Relaxed crystal structures

Cd2ZnSe2S (Cmc21), relaxed in HSEsol:
{"group": "Cmc2_1", "cell": {"a": 12.442, "b": 7.14, "c": 6.689}, "sites": [["Cd", "8b", 0.1593, 0.1749, 0], ["Zn", "4a", 0, 0.3509, 0.4837], ["Se", "8b", 0.1563, 0.1783, 0.6075], ["S", "4a", 0, 0.3546, 0.1337]]}

Cd16Zn7SnSe16S8 (Pm), relaxed in HSEsol:
{"group": "Pm", "cell": {"a": 9.798, "b": 12.449, "c": 9.934, "beta": 93.05}, "sites": [["Cd", "2c", 0, 0.1527, 0], ["Cd", "2c", 0.0835, 0.159, 0.4263], ["Cd", "2c", 0.2528, 0.339, 0.7525], ["Cd", "2c", 0.3222, 0.3326, 0.156], ["Cd", "2c", 0.5063, 0.1586, 0.4995], ["Cd", "2c", 0.5807, 0.1576, 0.9224], ["Cd", "2c", 0.7567, 0.3355, 0.2532], ["Cd", "2c", 0.843, 0.3405, 0.6828], ["Zn", "1a", 0.2354, 0, 0.7557], ["Zn", "1a", 0.3376, 0, 0.1561], ["Zn", "1a", 0.7343, 0, 0.2552], ["Zn", "1a", 0.8361, 0, 0.6506], ["Zn", "1b", 0.0788, 0.5, 0.3913], ["Zn", "1b", 0.5936, 0.5, 0.9272], ["Zn", "1b", 0.9835, 0.5, 0.008], ["Sn", "1b", 0.4578, 0.5, 0.5107], ["Se", "2c", 0.0682, 0.3462, 0.5487], ["Se", "2c", 0.12, 0.3381, 0.9735], ["Se", "2c", 0.3144, 0.1568, 0.3026], ["Se", "2c", 0.3844, 0.1564, 0.7299], ["Se", "2c", 0.5657, 0.3371, 0.0592], ["Se", "2c", 0.6469, 0.3379, 0.4883], ["Se", "2c", 0.812, 0.1541, 0.8011], ["Se", "2c", 0.8876, 0.1535, 0.2335], ["S", "1a", 0.0609, 0, 0.5829], ["S", "1a", 0.1672, 0, 0.9781], ["S", "1a", 0.5602, 0, 0.0819], ["S", "1a", 0.6639, 0, 0.4764], ["S", "1b", 0.2793, 0.5, 0.2823], ["S", "1b", 0.4067, 0.5, 0.7768], ["S", "1b", 0.8087, 0.5, 0.8354], ["S", "1b", 0.902, 0.5, 0.2247]]}

PbCd16Zn7Se16S8 (Pm), relaxed in HSEsol:
{"group": "Pm", "cell": {"a": 9.837, "b": 12.476, "c": 9.912, "beta": 93.27}, "sites": [["Pb", "1a", 0, 0, 0], ["Cd", "2c", 0.0379, 0.3433, 0.9913], ["Cd", "2c", 0.1123, 0.3423, 0.4151], ["Cd", "2c", 0.2898, 0.1659, 0.7412], ["Cd", "2c", 0.376, 0.1609, 0.176], ["Cd", "2c", 0.5335, 0.3481, 0.492], ["Cd", "2c", 0.6146, 0.3412, 0.9183], ["Cd", "2c", 0.7831, 0.1626, 0.2461], ["Cd", "2c", 0.8535, 0.1664, 0.6502], ["Zn", "1a", 0.1224, 0, 0.4158], ["Zn", "1a", 0.5135, 0, 0.499], ["Zn", "1a", 0.607, 0, 0.8851], ["Zn", "1b", 0.2665, 0.5, 0.7471], ["Zn", "1b", 0.368, 0.5, 0.1437], ["Zn", "1b", 0.7679, 0.5, 0.247], ["Zn", "1b", 0.8696, 0.5, 0.6485], ["Se", "2c", 0.0951, 0.162, 0.5502], ["Se", "2c", 0.1862, 0.1703, 0.9777], ["Se", "2c", 0.3435, 0.3465, 0.295], ["Se", "2c", 0.4201, 0.3475, 0.7241], ["Se", "2c", 0.5995, 0.1545, 0.0414], ["Se", "2c", 0.6509, 0.1617, 0.4671], ["Se", "2c", 0.845, 0.3433, 0.7949], ["Se", "2c", 0.9162, 0.3438, 0.2217], ["S", "1a", 0.3382, 0, 0.326], ["S", "1a", 0.4325, 0, 0.7158], ["S", "1a", 0.8081, 0, 0.7788], ["S", "1a", 0.9323, 0, 0.2682], ["S", "1b", 0.0914, 0.5, 0.5745], ["S", "1b", 0.1967, 0.5, 0.9684], ["S", "1b", 0.5919, 0.5, 0.0754], ["S", "1b", 0.7001, 0.5, 0.4695]]}

Cd16Zn8TeSe16S7 (Pm), relaxed in HSEsol:
{"group": "Pm", "cell": {"a": 9.834, "b": 12.465, "c": 9.848, "beta": 93.64}, "sites": [["Cd", "2c", 0, 0.1588, 0], ["Cd", "2c", 0.0629, 0.1618, 0.4231], ["Cd", "2c", 0.2475, 0.3407, 0.7511], ["Cd", "2c", 0.3229, 0.3406, 0.1765], ["Cd", "2c", 0.4954, 0.1614, 0.5045], ["Cd", "2c", 0.5871, 0.1708, 0.9263], ["Cd", "2c", 0.7469, 0.3431, 0.2521], ["Cd", "2c", 0.8254, 0.344, 0.676], ["Zn", "1a", 0.224, 0, 0.752], ["Zn", "1a", 0.3371, 0, 0.1927], ["Zn", "1a", 0.7391, 0, 0.2711], ["Zn", "1a", 0.8367, 0, 0.6685], ["Zn", "1b", 0.0965, 0.5, 0.4204], ["Zn", "1b", 0.4925, 0.5, 0.5218], ["Zn", "1b", 0.5926, 0.5, 0.9208], ["Zn", "1b", 0.993, 0.5, 0.0229], ["Te", "1a", 0.4145, 0, 0.947], ["Se", "2c", 0.0178, 0.344, 0.8744], ["Se", "2c", 0.1914, 0.1583, 0.1988], ["Se", "2c", 0.26, 0.1594, 0.6163], ["Se", "2c", 0.4437, 0.3461, 0.9457], ["Se", "2c", 0.5164, 0.344, 0.3734], ["Se", "2c", 0.6973, 0.1606, 0.6919], ["Se", "2c", 0.7728, 0.1583, 0.128], ["Se", "2c", 0.9434, 0.3474, 0.4454], ["S", "1a", 0.0114, 0, 0.8411], ["S", "1a", 0.5209, 0, 0.3528], ["S", "1a", 0.9115, 0, 0.4481], ["S", "1b", 0.1661, 0.5, 0.1985], ["S", "1b", 0.271, 0.5, 0.5941], ["S", "1b", 0.6644, 0.5, 0.6992], ["S", "1b", 0.7701, 0.5, 0.0924]]}

Cd16Zn7SnSe16S8 (P1), no spin, relaxed in HSEsol:
{"group": "P1", "cell": {"a": 9.808, "b": 12.417, "c": 9.924, "alpha": 89.8, "beta": 93.21, "gamma": 89.1}, "sites": [["Cd", "1a", 0, 0.1527, 0], ["Cd", "1a", 0.0085, 0.8468, 0.0005], ["Cd", "1a", 0.0839, 0.1558, 0.4249], ["Cd", "1a", 0.0896, 0.8376, 0.4279], ["Cd", "1a", 0.2507, 0.3342, 0.7483], ["Cd", "1a", 0.2616, 0.6568, 0.758], ["Cd", "1a", 0.3259, 0.3254, 0.153], ["Cd", "1a", 0.3257, 0.6581, 0.1641], ["Cd", "1a", 0.5066, 0.1653, 0.4991], ["Cd", "1a", 0.5155, 0.8449, 0.5001], ["Cd", "1a", 0.5836, 0.1546, 0.9225], ["Cd", "1a", 0.585, 0.839, 0.9237], ["Cd", "1a", 0.754, 0.3395, 0.2594], ["Cd", "1a", 0.7659, 0.6666, 0.2455], ["Cd", "1a", 0.8331, 0.343, 0.6777], ["Cd", "1a", 0.8572, 0.6611, 0.6874], ["Zn", "1a", 0.2396, -0.0032, 0.7554], ["Zn", "1a", 0.3414, -0.005, 0.1567], ["Zn", "1a", 0.7382, 0.0008, 0.2558], ["Zn", "1a", 0.8395, 0.0001, 0.6511], ["Zn", "1a", 0.0825, 0.4956, 0.3935], ["Zn", "1a", 0.5955, 0.4964, 0.9249], ["Zn", "1a", 0.9863, 0.4969, 0.0077], ["Sn", "1a", 0.4598, 0.5315, 0.5104], ["Se", "1a", 0.0618, 0.3421, 0.5489], ["Se", "1a", 0.0796, 0.6501, 0.5513], ["Se", "1a", 0.1235, 0.3351, 0.972], ["Se", "1a", 0.1261, 0.6575, 0.9773], ["Se", "1a", 0.315, 0.1516, 0.303], ["Se", "1a", 0.3207, 0.8379, 0.3046], ["Se", "1a", 0.3873, 0.1524, 0.7296], ["Se", "1a", 0.3903, 0.8393, 0.7294], ["Se", "1a", 0.5692, 0.3343, 0.0592], ["Se", "1a", 0.5664, 0.6584, 0.0594], ["Se", "1a", 0.6299, 0.353, 0.4881], ["Se", "1a", 0.6726, 0.6735, 0.4858], ["Se", "1a", 0.813, 0.1556, 0.799], ["Se", "1a", 0.8173, 0.8469, 0.8048], ["Se", "1a", 0.8866, 0.1558, 0.2336], ["Se", "1a", 0.8956, 0.848, 0.2327], ["S", "1a", 0.064, -0.0029, 0.5835], ["S", "1a", 0.1714, -0.0005, 0.978], ["S", "1a", 0.5636, -0.0029, 0.0828], ["S", "1a", 0.6673, 0.0057, 0.4767], ["S", "1a", 0.2865, 0.488, 0.2904], ["S", "1a", 0.4109, 0.4902, 0.7703], ["S", "1a", 0.8113, 0.5007, 0.8357], ["S", "1a", 0.9073, 0.4977, 0.2248]]}

HgCd16Zn7Se16S8 (Pm), relaxed in HSEsol:
{"group": "Pm", "cell": {"a": 9.818, "b": 12.463, "c": 9.825, "beta": 93.68}, "sites": [["Hg", "1a", 0, 0, 0], ["Cd", "2c", 0.0219, 0.3434, 0.9969], ["Cd", "2c", 0.0972, 0.3415, 0.4219], ["Cd", "2c", 0.2743, 0.162, 0.7449], ["Cd", "2c", 0.3527, 0.1603, 0.1762], ["Cd", "2c", 0.5221, 0.3437, 0.4971], ["Cd", "2c", 0.5977, 0.3412, 0.9229], ["Cd", "2c", 0.7706, 0.1609, 0.2487], ["Cd", "2c", 0.8442, 0.162, 0.6668], ["Zn", "1a", 0.1035, 0, 0.4073], ["Zn", "1a", 0.5, 0, 0.5022], ["Zn", "1a", 0.5971, 0, 0.8987], ["Zn", "1b", 0.2517, 0.5, 0.752], ["Zn", "1b", 0.3526, 0.5, 0.151], ["Zn", "1b", 0.7523, 0.5, 0.2519], ["Zn", "1b", 0.8531, 0.5, 0.6523], ["Se", "2c", 0.0779, 0.1581, 0.551], ["Se", "2c", 0.1606, 0.1661, 0.978], ["Se", "2c", 0.3279, 0.345, 0.3006], ["Se", "2c", 0.402, 0.3455, 0.7274], ["Se", "2c", 0.5797, 0.1561, 0.0486], ["Se", "2c", 0.6447, 0.1581, 0.476], ["Se", "2c", 0.8277, 0.3438, 0.7998], ["Se", "2c", 0.9, 0.3438, 0.2273], ["S", "1a", 0.3234, 0, 0.3294], ["S", "1a", 0.4253, 0, 0.7226], ["S", "1a", 0.8122, 0, 0.8143], ["S", "1a", 0.924, 0, 0.2403], ["S", "1b", 0.0748, 0.5, 0.5797], ["S", "1b", 0.181, 0.5, 0.9739], ["S", "1b", 0.575, 0.5, 0.08], ["S", "1b", 0.682, 0.5, 0.4741]]}

MgCd16Zn7Se16S8 (Pm), relaxed in HSEsol:
{"group": "Pm", "cell": {"a": 9.802, "b": 12.45, "c": 9.806, "beta": 93.72}, "sites": [["Mg", "1a", 0, 0, 0], ["Cd", "2c", 0.0224, 0.3424, 0.995], ["Cd", "2c", 0.0967, 0.3412, 0.4201], ["Cd", "2c", 0.2733, 0.1613, 0.7443], ["Cd", "2c", 0.3495, 0.16, 0.1722], ["Cd", "2c", 0.522, 0.3425, 0.495], ["Cd", "2c", 0.5973, 0.3411, 0.9209], ["Cd", "2c", 0.7708, 0.16, 0.2466], ["Cd", "2c", 0.8449, 0.1605, 0.6676], ["Zn", "1a", 0.1021, 0, 0.4034], ["Zn", "1a", 0.4995, 0, 0.5], ["Zn", "1a", 0.5983, 0, 0.897], ["Zn", "1b", 0.2513, 0.5, 0.7499], ["Zn", "1b", 0.3522, 0.5, 0.1492], ["Zn", "1b", 0.7517, 0.5, 0.25], ["Zn", "1b", 0.8524, 0.5, 0.6499], ["Se", "2c", 0.0773, 0.1575, 0.5487], ["Se", "2c", 0.1546, 0.1615, 0.9756], ["Se", "2c", 0.3273, 0.3444, 0.2981], ["Se", "2c", 0.4009, 0.3448, 0.7254], ["Se", "2c", 0.5783, 0.1561, 0.047], ["Se", "2c", 0.6462, 0.1572, 0.4749], ["Se", "2c", 0.8274, 0.3437, 0.7977], ["Se", "2c", 0.8994, 0.3436, 0.2252], ["S", "1a", 0.3229, 0, 0.3271], ["S", "1a", 0.426, 0, 0.7211], ["S", "1a", 0.8171, 0, 0.8198], ["S", "1a", 0.9262, 0, 0.2312], ["S", "1b", 0.0743, 0.5, 0.5775], ["S", "1b", 0.1803, 0.5, 0.972], ["S", "1b", 0.5744, 0.5, 0.0778], ["S", "1b", 0.6806, 0.5, 0.4721]]}

Cd16Zn7BeSe16S8 (Pm), relaxed in HSEsol:
{"group": "Pm", "cell": {"a": 9.731, "b": 12.389, "c": 9.743, "beta": 93.81}, "sites": [["Cd", "2c", 0, 0.1594, 0], ["Cd", "2c", 0.0759, 0.1624, 0.4263], ["Cd", "2c", 0.2469, 0.3426, 0.7451], ["Cd", "2c", 0.3232, 0.3431, 0.1787], ["Cd", "2c", 0.5016, 0.1597, 0.501], ["Cd", "2c", 0.5757, 0.1621, 0.9262], ["Cd", "2c", 0.7563, 0.3439, 0.2541], ["Cd", "2c", 0.8284, 0.3447, 0.6733], ["Zn", "1a", 0.2299, 0, 0.7549], ["Zn", "1a", 0.3308, 0, 0.1537], ["Zn", "1a", 0.7288, 0, 0.2547], ["Zn", "1a", 0.8311, 0, 0.6546], ["Zn", "1b", 0.4724, 0.5, 0.5047], ["Zn", "1b", 0.581, 0.5, 0.9069], ["Zn", "1b", 0.9833, 0.5, 0.0117], ["Be", "1b", 0.0817, 0.5, 0.4045], ["Se", "2c", 0.0563, 0.3542, 0.5416], ["Se", "2c", 0.1288, 0.3434, 0.9791], ["Se", "2c", 0.3063, 0.1566, 0.3025], ["Se", "2c", 0.3764, 0.1579, 0.7307], ["Se", "2c", 0.5569, 0.3453, 0.0582], ["Se", "2c", 0.6259, 0.3457, 0.4808], ["Se", "2c", 0.8061, 0.1587, 0.7998], ["Se", "2c", 0.8773, 0.1568, 0.2309], ["S", "1a", 0.0532, 0, 0.5806], ["S", "1a", 0.1569, 0, 0.977], ["S", "1a", 0.5531, 0, 0.0799], ["S", "1a", 0.6576, 0, 0.4774], ["S", "1b", 0.2851, 0.5, 0.3389], ["S", "1b", 0.4081, 0.5, 0.7294], ["S", "1b", 0.8049, 0.5, 0.8375], ["S", "1b", 0.923, 0.5, 0.2406]]}

SrCd15Zn8Se16S8 (P1), relaxed in HSEsol:
{"group": "P1", "cell": {"a": 9.81, "b": 12.54, "c": 9.813, "alpha": 89.84, "beta": 94.33, "gamma": 90.04}, "sites": [["Sr", "1a", 0.311, 0.6565, 0.6367], ["Cd", "1a", 0.1621, 0.8459, 0.3314], ["Cd", "1a", 0.5926, 0.8448, 0.4069], ["Cd", "1a", 0.9029, 0.6598, 0.589], ["Cd", "1a", 0.089, 0.1613, 0.9092], ["Cd", "1a", 0.9116, 0.3405, 0.5873], ["Cd", "1a", 0.3383, 0.3374, 0.6658], ["Cd", "1a", 0.6611, 0.1592, 0.8358], ["Cd", "1a", 0.8417, 0.6579, 0.1682], ["Cd", "1a", 0.6627, 0.8397, 0.8395], ["Cd", "1a", 0.0817, 0.8476, 0.9181], ["Cd", "1a", 0.4165, 0.6589, 0.0868], ["Cd", "1a", 0.5856, 0.1592, 0.4134], ["Cd", "1a", 0.4113, 0.3401, 0.0872], ["Cd", "1a", 0.8367, 0.3343, 0.1592], ["Cd", "1a", 0.1624, 0.1594, 0.3375], ["Zn", "1a", 0.9336, 0.0011, 0.5827], ["Zn", "1a", 0.8317, 0.0023, 0.183], ["Zn", "1a", 0.6833, 0.5014, 0.8359], ["Zn", "1a", 0.5881, 0.4938, 0.428], ["Zn", "1a", 0.4326, 0.0011, 0.0812], ["Zn", "1a", 0.3335, 0.005, 0.6836], ["Zn", "1a", 0.1826, 0.492, 0.3248], ["Zn", "1a", 0.0758, 0.4992, 0.9381], ["Se", "1a", 0.5369, 0.6565, 0.8578], ["Se", "1a", 0.3627, 0.8635, 0.521], ["Se", "1a", 0.7846, 0.8461, 0.6082], ["Se", "1a", 0.0788, 0.6606, 0.8027], ["Se", "1a", 0.2847, 0.1564, 0.1075], ["Se", "1a", 0.1073, 0.3469, 0.7858], ["Se", "1a", 0.5369, 0.3435, 0.8595], ["Se", "1a", 0.8599, 0.154, 0.0307], ["Se", "1a", 0.0458, 0.6558, 0.3674], ["Se", "1a", 0.8548, 0.8436, 0.0431], ["Se", "1a", 0.2879, 0.8431, 0.1049], ["Se", "1a", 0.6102, 0.6563, 0.2894], ["Se", "1a", 0.7857, 0.1566, 0.6076], ["Se", "1a", 0.6106, 0.3394, 0.2812], ["Se", "1a", 0.0319, 0.3411, 0.3566], ["Se", "1a", 0.3571, 0.1588, 0.536], ["S", "1a", 0.1117, 0.0014, 0.7558], ["S", "1a", 0.0044, 0.0016, 0.3608], ["S", "1a", 0.8574, 0.4977, 0.0137], ["S", "1a", 0.7541, 0.4977, 0.612], ["S", "1a", 0.6112, 0.0042, 0.2531], ["S", "1a", 0.5067, 0, 0.8608], ["S", "1a", 0.3658, 0.4758, 0.4861], ["S", "1a", 0.2569, 0.5003, 0.1067]]}

CaCd15Zn8Se16S8 (P1), relaxed in HSEsol:
{"group": "P1", "cell": {"a": 9.799, "b": 12.494, "c": 9.802, "alpha": 89.9, "beta": 94.11, "gamma": 90.03}, "sites": [["Ca", "1a", 0.3243, 0.6573, 0.6481], ["Cd", "1a", 0.1626, 0.8438, 0.3341], ["Cd", "1a", 0.5902, 0.8434, 0.4094], ["Cd", "1a", 0.9074, 0.6595, 0.5886], ["Cd", "1a", 0.0881, 0.1603, 0.9106], ["Cd", "1a", 0.9122, 0.3406, 0.5875], ["Cd", "1a", 0.3378, 0.3386, 0.6639], ["Cd", "1a", 0.6617, 0.1592, 0.8364], ["Cd", "1a", 0.8402, 0.6586, 0.1664], ["Cd", "1a", 0.6624, 0.8403, 0.8386], ["Cd", "1a", 0.0839, 0.8444, 0.9156], ["Cd", "1a", 0.415, 0.659, 0.0874], ["Cd", "1a", 0.5867, 0.1591, 0.4128], ["Cd", "1a", 0.4116, 0.3404, 0.0868], ["Cd", "1a", 0.8369, 0.3372, 0.1606], ["Cd", "1a", 0.1621, 0.1592, 0.3371], ["Zn", "1a", 0.9335, 0.0006, 0.5827], ["Zn", "1a", 0.8321, 0.0012, 0.1831], ["Zn", "1a", 0.6837, 0.5008, 0.8347], ["Zn", "1a", 0.5861, 0.496, 0.43], ["Zn", "1a", 0.4328, 0.0006, 0.0816], ["Zn", "1a", 0.3329, 0.0036, 0.6833], ["Zn", "1a", 0.183, 0.4952, 0.3277], ["Zn", "1a", 0.0783, 0.4996, 0.9363], ["Se", "1a", 0.5365, 0.6564, 0.8578], ["Se", "1a", 0.3603, 0.8551, 0.5279], ["Se", "1a", 0.7849, 0.845, 0.6079], ["Se", "1a", 0.0925, 0.6585, 0.795], ["Se", "1a", 0.2849, 0.1563, 0.1072], ["Se", "1a", 0.1073, 0.3454, 0.7858], ["Se", "1a", 0.5362, 0.3436, 0.8582], ["Se", "1a", 0.8586, 0.1551, 0.0328], ["Se", "1a", 0.0416, 0.656, 0.3631], ["Se", "1a", 0.8558, 0.8435, 0.0397], ["Se", "1a", 0.2868, 0.8432, 0.1058], ["Se", "1a", 0.6091, 0.6564, 0.288], ["Se", "1a", 0.7856, 0.1565, 0.6074], ["Se", "1a", 0.609, 0.3411, 0.2826], ["Se", "1a", 0.0332, 0.3421, 0.3568], ["Se", "1a", 0.3571, 0.158, 0.5351], ["S", "1a", 0.1112, 0.0008, 0.7557], ["S", "1a", 0.0048, 0.0008, 0.3606], ["S", "1a", 0.8587, 0.4988, 0.0105], ["S", "1a", 0.7549, 0.4987, 0.6114], ["S", "1a", 0.6109, 0.0024, 0.254], ["S", "1a", 0.5061, 0.0002, 0.8605], ["S", "1a", 0.3636, 0.4864, 0.4942], ["S", "1a", 0.2563, 0.5001, 0.1081]]}
